Relaxed surfaces of Nb2O5 (C2/c)

Miller indices refer to the conventional cell with roughly a = 5.5 Å, b = 5.5 Å, c = 25.7 Å, beta = 90.1°. A slab's termination, or an adsorbate's site, needn't be the most stable one. Unless it was free, the lattice is the bulk crystal's, which may come from another functional.

A (110) slab with NH3 added as an adsorbate (H3NNb32O80), relaxed in r2SCAN with the first 38 atoms held:
116
Lattice="7.7743 0 0 -0.0629 25.8686 0 0 0 22.6307" pbc="T T F"
O 1.853 21.008 5.833
O 5.739 21.007 5.833
O 3.797 24.071 5.799
O 7.69 24.071 5.799
Nb 1.854 21.188 7.511
Nb 5.741 21.187 7.511
Nb 3.803 23.923 7.48
Nb 7.691 23.923 7.48
O 0.014 8.443 7.697
O 3.902 8.443 7.698
O 3.816 17.35 7.722
O 7.704 17.35 7.722
O 3.799 21.784 7.757
O 7.686 21.783 7.756
O 1.859 23.438 7.765
O 5.746 23.44 7.761
O 0.011 0.096 7.873
O 3.897 0.096 7.873
O 1.972 2.433 7.907
O 5.859 2.433 7.906
O 0.031 4.122 7.899
O 3.918 4.122 7.898
O 1.976 6.474 7.956
O 5.864 6.474 7.956
O 1.849 19.293 8.04
O 5.737 19.294 8.041
Nb 1.839 8.554 8.148
Nb 5.727 8.554 8.148
O 1.914 10.449 8.094
O 5.802 10.45 8.095
O 1.916 15.373 8.2
O 5.804 15.373 8.2
Nb 2.02 17.371 8.185
Nb 5.907 17.371 8.185
Nb 0.028 1.897 8.301
Nb 3.915 1.897 8.301
Nb 1.977 4.642 8.311
Nb 5.864 4.642 8.311
Nb 1.722 11.115 9.872
Nb 5.606 11.088 9.877
O 5.768 12.93 9.873
O 1.89 12.951 9.877
Nb 5.952 14.837 9.935
O 3.816 24.015 9.874
O 7.706 24.014 9.874
O 0.024 1.885 10.034
O 3.91 1.885 10.034
O 1.972 4.594 10.038
O 5.859 4.592 10.037
O 1.861 8.726 9.98
O 5.747 8.723 9.976
O 3.799 10.933 9.995
O 7.69 10.941 9.994
Nb 2.061 14.876 9.967
O 1.976 17.103 10.049
O 5.872 17.117 10.044
O 1.877 21.222 9.967
O 5.766 21.228 9.967
O -0.002 14.871 10.163
O 3.885 14.885 10.177
Nb 3.822 23.987 11.596
Nb 7.715 23.986 11.596
Nb 1.881 21.319 11.679
Nb 5.768 21.333 11.677
O 3.836 8.466 11.897
O 7.73 8.47 11.895
O 5.724 10.7 11.881
O 1.839 10.766 11.895
O 3.887 17.625 11.947
O 1.963 15.352 12.044
O 5.872 15.355 11.953
O -0.001 17.622 11.97
O 1.883 23.468 11.991
O 5.77 23.469 11.99
Nb 1.793 8.282 12.087
Nb 5.678 8.289 12.107
O 3.828 21.835 12.051
O 7.714 21.836 12.051
O -0.061 25.745 12.126
O 3.825 25.745 12.126
O 1.948 2.345 12.19
O 5.835 2.343 12.188
O 0.003 3.996 12.207
O 3.89 3.997 12.206
O 1.886 6.458 12.18
O 5.78 6.457 12.188
Nb 2.048 17.579 12.201
Nb 5.931 17.612 12.173
O 1.917 19.555 12.303
O 5.806 19.566 12.312
Nb 0.002 1.87 12.468
Nb 3.892 1.871 12.468
Nb 1.947 4.487 12.492
Nb 5.834 4.493 12.496
Nb 1.77 10.995 13.705
Nb 5.657 11.012 13.688
O 5.827 12.977 13.717
Nb 5.947 14.884 13.731
O 1.917 9.065 13.831
O 5.807 9.051 13.834
O 1.947 13.008 13.894
Nb 2.108 14.874 13.881
O 1.99 16.99 13.929
O 5.822 16.955 13.884
O 0.005 1.757 14.155
O 3.894 1.758 14.155
O 1.952 4.559 14.179
O 5.838 4.551 14.183
O -0.026 11.055 14.188
O 3.866 11.052 14.19
O 3.941 14.924 14.266
O 7.706 14.945 14.27
N 1.916 15.284 16.146
H 2.318 16.204 16.29
H 0.932 15.321 16.383
H 2.389 14.621 16.75

A (110) slab with NH3 added as an adsorbate (H3NNb32O80), relaxed in r2SCAN with the first 52 atoms held:
116
Lattice="7.7743 0 0 -0.0629 25.8686 0 0 0 22.6307" pbc="T T F"
O 3.858 14.949 5.804
O -0.028 14.952 5.799
O -0.02 11.027 5.851
O 3.868 11.03 5.854
O 0.008 1.769 5.98
O 3.901 1.769 5.98
O 1.957 4.592 5.965
O 5.842 4.594 5.966
O 1.928 9.039 6.271
O 5.81 9.038 6.27
Nb 1.769 11.006 6.339
Nb 5.657 11.005 6.339
O 1.925 12.987 6.251
O 5.815 12.988 6.252
Nb 2.057 14.896 6.297
Nb 5.945 14.895 6.296
O 1.923 16.952 6.257
O 5.804 16.951 6.258
Nb 0.008 1.886 7.666
Nb 3.896 1.886 7.666
Nb 1.952 4.508 7.65
Nb 5.839 4.508 7.651
O 1.952 2.36 7.938
O 5.839 2.362 7.942
O 0.008 4.014 7.926
O 3.895 4.014 7.928
O 1.899 19.518 7.924
O 5.784 19.518 7.923
O 1.907 6.48 7.98
O 5.793 6.48 7.982
Nb 1.82 8.31 8.016
Nb 5.706 8.31 8.016
Nb 2.021 17.574 7.993
Nb 5.907 17.574 7.993
O 3.815 25.76 8.017
O 7.701 25.76 8.016
O 1.983 15.268 8.097
O 5.876 15.267 8.096
O 3.806 21.799 8.059
O 7.694 21.799 8.058
O 5.75 23.45 8.058
O 1.863 23.45 8.058
O 3.857 8.498 8.245
O 7.744 8.498 8.243
O 1.844 10.738 8.156
O 5.735 10.737 8.156
O -0.027 17.552 8.202
O 3.86 17.552 8.205
Nb 1.859 21.327 8.464
Nb 5.746 21.327 8.464
Nb 3.805 23.974 8.462
Nb 7.692 23.974 8.462
O 1.961 4.593 10.039
O 5.848 4.595 10.039
O -0.02 14.885 10.01
O 3.87 14.875 10.007
O 1.957 17.116 10.047
O 5.845 17.11 10.048
O 0.015 1.794 10.052
O 3.904 1.794 10.053
O 1.878 8.719 10.115
O 5.771 8.696 10.068
O 3.834 10.921 10.124
O 7.708 10.911 10.114
Nb 2.031 14.805 10.25
O 1.861 21.307 10.179
O 5.749 21.307 10.179
O 3.802 23.981 10.19
O 7.689 23.981 10.189
Nb 1.75 11.019 10.258
Nb 5.645 11.052 10.256
Nb 5.917 14.829 10.256
O 1.898 12.897 10.368
O 5.789 12.909 10.387
Nb 0.015 1.855 11.778
Nb 3.903 1.854 11.779
Nb 1.961 4.568 11.759
Nb 5.85 4.569 11.761
Nb 5.704 8.386 11.855
Nb 2.04 17.489 11.863
Nb 5.927 17.499 11.867
Nb 1.788 8.395 11.955
O 5.794 10.31 12.037
O 1.89 10.353 12.037
O 1.915 15.448 11.97
O 5.799 15.457 11.978
O 1.858 19.364 12.072
O 5.746 19.37 12.068
O 1.96 2.392 12.151
O 5.846 2.392 12.153
O 0.019 4.043 12.158
O 3.901 4.047 12.161
O 1.951 6.364 12.243
O 0.006 0.091 12.318
O 3.891 0.091 12.317
O 5.852 6.355 12.252
O 3.905 8.284 12.276
O 7.733 8.291 12.311
O 3.837 17.431 12.314
O 7.722 17.431 12.318
O 3.803 21.819 12.364
O 7.691 21.819 12.365
O 1.862 23.463 12.374
O 5.749 23.464 12.375
Nb 1.858 21.256 12.612
Nb 5.745 21.262 12.613
Nb 3.804 23.941 12.662
Nb 7.694 23.941 12.662
N 2.029 8.707 14.271
O 1.858 21.051 14.289
O 5.745 21.051 14.29
O 3.803 24.047 14.347
O 7.691 24.047 14.347
H 2.499 9.596 14.403
H 2.602 7.983 14.687
H 1.145 8.743 14.764

A (110) slab with NH3 added as an adsorbate (H3NNb32O80), relaxed in r2SCAN with the first 52 atoms held:
116
Lattice="7.7743 0 0 -0.0629 25.8686 0 0 0 22.6307" pbc="T T F"
O 3.858 14.949 5.804
O -0.028 14.952 5.799
O -0.02 11.027 5.851
O 3.868 11.03 5.854
O 0.008 1.769 5.98
O 3.901 1.769 5.98
O 1.957 4.592 5.965
O 5.842 4.594 5.966
O 1.928 9.039 6.271
O 5.81 9.038 6.27
Nb 1.769 11.006 6.339
Nb 5.657 11.005 6.339
O 1.925 12.987 6.251
O 5.815 12.988 6.252
Nb 2.057 14.896 6.297
Nb 5.945 14.895 6.296
O 1.923 16.952 6.257
O 5.804 16.951 6.258
Nb 0.008 1.886 7.666
Nb 3.896 1.886 7.666
Nb 1.952 4.508 7.65
Nb 5.839 4.508 7.651
O 1.952 2.36 7.938
O 5.839 2.362 7.942
O 0.008 4.014 7.926
O 3.895 4.014 7.928
O 1.899 19.518 7.924
O 5.784 19.518 7.923
O 1.907 6.48 7.98
O 5.793 6.48 7.982
Nb 1.82 8.31 8.016
Nb 5.706 8.31 8.016
Nb 2.021 17.574 7.993
Nb 5.907 17.574 7.993
O 3.815 25.76 8.017
O 7.701 25.76 8.016
O 1.983 15.268 8.097
O 5.876 15.267 8.096
O 3.806 21.799 8.059
O 7.694 21.799 8.058
O 5.75 23.45 8.058
O 1.863 23.45 8.058
O 3.857 8.498 8.245
O 7.744 8.498 8.243
O 1.844 10.738 8.156
O 5.735 10.737 8.156
O -0.027 17.552 8.202
O 3.86 17.552 8.205
Nb 1.859 21.327 8.464
Nb 5.746 21.327 8.464
Nb 3.805 23.974 8.462
Nb 7.692 23.974 8.462
O 3.902 1.803 10.031
O 1.967 4.617 10.03
O 5.848 4.619 10.032
O -0.018 14.885 10.014
O 3.869 14.888 10.011
O 1.958 17.115 10.05
O 5.847 17.115 10.05
O 0.016 1.933 10.087
O 1.873 8.677 10.101
O 5.761 8.676 10.101
O 3.834 10.907 10.115
O 7.721 10.91 10.114
O 1.86 21.305 10.18
O 5.75 21.306 10.18
O 7.691 23.931 10.187
O 3.806 23.983 10.191
Nb 1.762 11.052 10.262
Nb 5.649 11.051 10.263
Nb 2.033 14.831 10.257
Nb 5.92 14.831 10.258
O 1.901 12.911 10.379
O 5.784 12.911 10.38
Nb 1.959 4.586 11.75
Nb 0.018 1.856 11.832
Nb 3.903 1.88 11.756
Nb 5.86 4.586 11.751
Nb 1.815 8.399 11.896
Nb 5.701 8.398 11.897
Nb 2.043 17.503 11.868
Nb 5.931 17.503 11.869
O 1.915 10.333 12.033
O 5.805 10.333 12.033
O 1.917 15.462 11.977
O 5.802 15.462 11.978
O 0 0.021 12.087
O 1.979 2.415 12.146
O 5.829 2.416 12.144
O 3.906 4.068 12.144
O 1.863 19.375 12.076
O 5.749 19.374 12.077
O 0.02 4.097 12.158
O 1.977 6.388 12.235
O 5.846 6.387 12.238
O 3.897 0.109 12.315
O -0.002 8.326 12.339
O 3.884 8.335 12.339
O 3.838 17.44 12.315
O 7.726 17.44 12.316
O 3.807 21.829 12.363
O 7.693 21.827 12.389
O 1.869 23.465 12.365
O 5.749 23.468 12.381
Nb 1.867 21.268 12.617
Nb 5.744 21.267 12.619
Nb 3.808 23.965 12.65
Nb 7.698 23.955 12.607
N 7.764 1.671 14.309
O 1.873 21.067 14.296
O 5.736 21.063 14.297
O 3.795 24.08 14.338
O -0.059 24.268 14.281
H 0.519 0.832 14.544
H 6.819 1.466 14.618
H 0.337 2.419 14.899

A (110) slab with NH3 added as an adsorbate (H3NNb32O80), relaxed in r2SCAN with the first 38 atoms held:
116
Lattice="7.7743 0 0 -0.0629 25.8686 0 0 0 22.6307" pbc="T T F"
O 1.853 21.008 5.833
O 5.739 21.007 5.833
O 3.797 24.071 5.799
O 7.69 24.071 5.799
Nb 1.854 21.188 7.511
Nb 5.741 21.187 7.511
Nb 3.803 23.923 7.48
Nb 7.691 23.923 7.48
O 0.014 8.443 7.697
O 3.902 8.443 7.698
O 3.816 17.35 7.722
O 7.704 17.35 7.722
O 3.799 21.784 7.757
O 7.686 21.783 7.756
O 1.859 23.438 7.765
O 5.746 23.44 7.761
O 0.011 0.096 7.873
O 3.897 0.096 7.873
O 1.972 2.433 7.907
O 5.859 2.433 7.906
O 0.031 4.122 7.899
O 3.918 4.122 7.898
O 1.976 6.474 7.956
O 5.864 6.474 7.956
O 1.849 19.293 8.04
O 5.737 19.294 8.041
Nb 1.839 8.554 8.148
Nb 5.727 8.554 8.148
O 1.914 10.449 8.094
O 5.802 10.45 8.095
O 1.916 15.373 8.2
O 5.804 15.373 8.2
Nb 2.02 17.371 8.185
Nb 5.907 17.371 8.185
Nb 0.028 1.897 8.301
Nb 3.915 1.897 8.301
Nb 1.977 4.642 8.311
Nb 5.864 4.642 8.311
Nb 1.718 11.093 9.875
Nb 5.605 11.093 9.876
O 1.889 12.937 9.867
O 5.778 12.936 9.866
Nb 2.071 14.844 9.942
Nb 5.958 14.843 9.941
O 3.821 23.87 9.916
O 7.705 24.013 9.854
O 0.022 1.884 10.036
O 3.913 1.947 10.031
O 1.972 4.596 10.038
O 5.858 4.598 10.038
O 1.858 8.732 9.978
O 5.745 8.732 9.979
O 3.8 10.94 9.993
O 7.687 10.938 9.994
O 1.877 21.213 9.956
O 5.77 21.214 9.955
O 1.979 17.105 10.051
O 5.865 17.106 10.051
O 0.005 14.882 10.169
O 3.892 14.881 10.166
Nb 7.712 23.978 11.575
Nb 1.892 21.329 11.664
Nb 5.764 21.332 11.663
Nb 3.823 24.006 11.652
O 3.837 8.475 11.897
O 7.724 8.475 11.897
O 1.834 10.737 11.89
O 5.72 10.739 11.891
O 3.811 25.834 11.868
O 1.989 15.314 12
O 5.871 15.311 11.999
O -0.004 17.59 11.955
O 3.882 17.606 11.956
O 7.717 21.826 12.038
O 1.867 23.458 11.987
O 5.789 23.458 11.986
Nb 1.792 8.301 12.112
Nb 5.68 8.299 12.112
O 3.829 21.793 12.053
O 7.711 25.742 12.118
O 1.94 2.359 12.189
O 5.835 2.36 12.18
O 0 4.005 12.213
O 3.886 4.005 12.234
O 1.889 6.468 12.204
O 5.775 6.466 12.205
Nb 2.043 17.611 12.179
Nb 5.932 17.612 12.177
O 1.907 19.55 12.304
O 5.82 19.552 12.302
Nb 3.886 1.88 12.408
Nb -0.002 1.869 12.451
Nb 1.939 4.506 12.51
Nb 5.837 4.504 12.508
Nb 1.757 11.028 13.7
Nb 5.644 11.028 13.701
O 1.911 9.071 13.837
O 5.799 9.071 13.837
O 1.929 13.006 13.806
O 5.816 13.006 13.808
Nb 2.064 14.904 13.79
Nb 5.95 14.903 13.789
O 1.942 16.96 13.898
O 5.828 16.96 13.895
O 3.896 1.558 14.083
O -0.005 1.729 14.139
N 3.866 24.225 14.125
O 5.848 4.549 14.196
O 1.935 4.553 14.197
O 3.855 11.063 14.183
O 7.742 11.064 14.181
O -0.018 14.954 14.284
O 3.87 14.953 14.286
H 3.072 24.793 14.409
H 4.67 24.793 14.379
H 3.877 23.404 14.72
